Relaxed structures from a DFT study of the gas-phase reaction Si(CH3)3(N(CH3)2) + Si(OH)(CH3)(OSiH3)2 → Si(CH3)(OSiH3)2(OSi(CH3)3) + HN(CH3)2; second reactant: a molecular model of a silanol beside a methyl, surface modeled: a low-k organosilicate

They can include metastable forms and fragments. Learned potentials proposed many of the starting structures.

The reactants' complex (6 C, 25 H, 1 N, 3 O and 4 Si atoms, singlet), relaxed in ωB97X-D3(BJ):
39
pbc="F F F"
C -0.096 -1.66 -2.518
H -1.016 -1.101 -2.737
H -0.391 -2.67 -2.188
H 0.483 -1.764 -3.457
N 0.666 -0.992 -1.464
C 1.857 -1.76 -1.106
H 1.568 -2.757 -0.733
H 2.54 -1.902 -1.966
H 2.411 -1.254 -0.304
Si 0.889 0.749 -1.638
C -0.774 1.509 -2.008
H -0.719 2.601 -1.867
H -1.094 1.326 -3.045
H -1.548 1.119 -1.329
C 2.085 1.115 -3.033
H 3.082 0.691 -2.832
H 2.206 2.203 -3.165
H 1.725 0.701 -3.988
C 1.577 1.414 -0.036
H 2.586 1.031 0.179
H 1.646 2.512 -0.098
H 0.925 1.17 0.816
C -2.789 -1.485 2.816
H -3.175 -0.819 3.603
H -2.354 -2.374 3.3
H -3.634 -1.814 2.193
Si -1.522 -0.619 1.791
O -0.974 -1.631 0.653
H -0.385 -1.302 -0.078
O -0.292 -0.085 2.753
Si 1.076 -0.764 3.342
H 0.761 -1.999 4.107
H 2.013 -1.114 2.242
H 1.732 0.218 4.241
O -2.148 0.739 1.116
Si -2.208 2.324 1.523
H -2.639 2.486 2.936
H -3.189 2.99 0.63
H -0.882 2.97 1.347
